Relaxed crystal structures

RbTmO2 (R-3m), relaxed in PBE:
{"group": "R-3m", "cell": {"a": 3.449, "c": 19.607}, "sites": [["Rb", "3a", 0, 0, 0], ["Tm", "3b", 0, 0, 0.5], ["O", "6c", 0, 0, 0.2243]]}

RbOH (Cmc21), relaxed in PBE:
{"group": "Cmc2_1", "cell": {"a": 4.222, "b": 11.18, "c": 4.256}, "sites": [["Rb", "4a", 0, 0.1396, 0], ["O", "4a", 0, 0.396, 0.0317], ["H", "4a", 0, 0.4625, 0.8819]]}

Rb2CO3 (C2/c), relaxed in PBE:
{"group": "C2/c", "cell": {"a": 5.95, "b": 10.493, "c": 7.389, "beta": 97.84}, "sites": [["Rb", "4a", 0, 0, 0], ["Rb", "4e", 0, 0.3344, 0.75], ["C", "4e", 0, 0.3324, 0.25], ["O", "4e", 0, 0.2082, 0.25], ["O", "8f", 0.1725, 0.3943, 0.2022]]}

Rb2CO3 (P63/mcm), relaxed in PBE:
{"group": "P6_3/mcm", "cell": {"a": 5.819, "c": 7.382}, "sites": [["Rb", "4d", "1/3", "2/3", 0], ["C", "2a", 0, 0, 0.25], ["O", "6g", 0.2243, 0, 0.25]]}

RbAlO2 (Pna21), relaxed in PBE:
{"group": "Pna2_1", "cell": {"a": 5.689, "b": 7.96, "c": 5.695}, "sites": [["Rb", "4a", 0.4645, 0.1232, 0.5], ["Al", "4a", 0.0287, 0.1253, 0.007], ["O", "4a", 0.0038, 0.0322, 0.2892], ["O", "4a", 0.3126, 0.2155, 0.9771]]}

RbOH (P21/c), relaxed in PBE:
{"group": "P2_1/a", "cell": {"a": 8.441, "b": 4.251, "c": 5.968, "beta": 110.47}, "sites": [["Rb", "4e", 0.0703, 0.2506, 0.2794], ["O", "4e", 0.1965, 0.2765, 0.7921], ["H", "4e", 0.2311, 0.1271, 0.9255]]}
